Relaxed surfaces of B2Ti (I41/amd)

Miller indices refer to the conventional cell with roughly a = 3.1 Å, c = 10.5 Å. A slab's termination, or an adsorbate's site, needn't be the most stable one. Unless it was free, the lattice is the bulk crystal's, which may come from another functional.

A (112) slab (24 B and 12 Ti atoms), relaxed in PBEsol:
36
Lattice="4.3645 0 0 0 5.6795 0 0 0 25.4432" pbc="T T F"
B 2.679 0.157 7.438
B 3.868 2.996 7.438
Ti 0.544 1.011 7.717
Ti 1.639 3.85 7.717
B 2.731 1.801 7.9
B 3.816 4.641 7.9
B 1.64 2.201 9.335
B 0.543 5.041 9.335
Ti 2.731 0.165 9.722
Ti 3.816 3.005 9.722
B 0.544 0.971 10.017
B 1.638 3.811 10.017
B 3.822 1.356 11.382
B 2.724 4.196 11.382
Ti 1.64 2.168 11.717
Ti 0.543 5.008 11.717
B 2.728 0.131 12.044
B 3.819 2.971 12.044
B 1.637 0.517 13.399
B 0.545 3.357 13.399
Ti 3.822 1.32 13.726
Ti 2.725 4.16 13.726
B 1.64 2.132 14.062
B 0.542 4.972 14.062
B 2.727 2.517 15.426
B 3.82 5.357 15.426
Ti 1.633 0.483 15.721
Ti 0.549 3.323 15.721
B 3.822 1.287 16.108
B 2.725 4.127 16.108
B 0.549 1.687 17.543
B 1.634 4.527 17.543
Ti 2.726 2.478 17.726
Ti 3.821 5.317 17.726
B 1.686 0.492 18.005
B 0.496 3.332 18.005

A (110) slab (20 B and 10 Ti atoms), relaxed in PBEsol:
30
Lattice="4.3645 0 0 -2.1822 5.2435 0 0 0 24.5201" pbc="T T F"
Ti 1.637 3.933 7.412
B -0.527 3.111 7.454
B -0.565 4.754 7.454
B 2.721 0.437 8.366
Ti 0.546 1.311 8.419
B 2.734 2.185 8.366
B 1.64 3.058 9.519
B 1.633 4.808 9.519
Ti -0.546 3.933 9.589
B 0.545 0.441 10.607
Ti 2.728 1.311 10.598
B 0.547 2.181 10.607
B -0.544 3.058 11.717
Ti 1.637 3.933 11.735
B -0.547 4.807 11.717
B 2.729 0.436 12.803
Ti 0.546 1.311 12.785
B 2.726 2.185 12.803
B 1.636 3.062 13.913
Ti -0.546 3.933 13.922
B 1.638 4.803 13.913
Ti 2.728 1.311 14.931
B 0.549 0.436 15.001
B 0.542 2.186 15.001
Ti 1.637 3.933 16.101
B -0.552 3.059 16.155
B -0.539 4.807 16.155
B 2.747 0.49 17.066
Ti 0.546 1.311 17.108
B 2.709 2.132 17.066

A (101) slab (20 B and 10 Ti atoms), relaxed in PBEsol:
30
Lattice="3.0862 0 0 -1.5431 5.4658 0 0 0 28.7629" pbc="T T F"
Ti 0.772 1.368 7.468
B -0.772 2.928 7.901
B -0.772 4.611 8.252
B 0.772 5.445 8.467
B 2.315 1.657 9.089
Ti 0.772 3.353 9.562
Ti 0.772 0.389 10.308
B 2.315 2.065 10.813
B -0.772 3.742 11.287
B 0.772 4.586 11.533
B 2.315 0.788 12.041
Ti 0.772 2.468 12.532
Ti -0.772 4.982 13.267
B 2.315 1.193 13.764
B -0.772 2.866 14.258
B 0.772 3.709 14.505
B 0.772 5.383 14.999
Ti 0.772 1.593 15.496
Ti -0.772 4.107 16.231
B 2.315 0.321 16.722
B 2.315 1.99 17.23
B 0.772 2.834 17.476
B 0.772 4.51 17.95
Ti 0.772 0.72 18.455
Ti -0.772 3.223 19.201
B 0.772 4.918 19.674
B 2.315 1.13 20.296
B 0.772 1.965 20.511
B 0.772 3.648 20.862
Ti -0.772 5.207 21.294

A (103) slab (20 B and 10 Ti atoms), relaxed in PBEsol with the first 12 atoms held:
30
Lattice="3.0862 0 0 -1.5431 6.9946 0 0 0 25.6893" pbc="T T F"
B 0.772 3.162 10.824
B 0.772 1.482 11.399
B 0.772 4.468 11.977
Ti 0.772 6.802 11.979
Ti 2.315 2.794 12.557
B -0.772 5.127 12.559
B 0.772 1.119 13.137
B -0.772 6.434 13.712
B 0.772 2.426 14.291
Ti 0.772 4.759 14.292
Ti 2.315 0.751 14.871
B 2.315 3.085 14.872
B 2.315 1.545 7.418
Ti -0.772 3.865 7.462
B 0.772 2.213 7.771
Ti -0.772 6.92 7.945
B 0.772 5.186 8.512
B 0.772 3.529 9.076
B 0.772 6.516 9.637
Ti 2.315 1.865 9.682
B 0.772 0.185 10.226
Ti -0.772 4.843 10.235
B -0.772 6.084 15.482
B -0.772 4.402 16.016
Ti 0.772 2.702 16.55
B 0.772 0.343 16.761
Ti 0.772 5.65 17.181
B 2.315 1.026 17.291
B -0.772 4.008 17.692
B 2.315 2.462 18.104
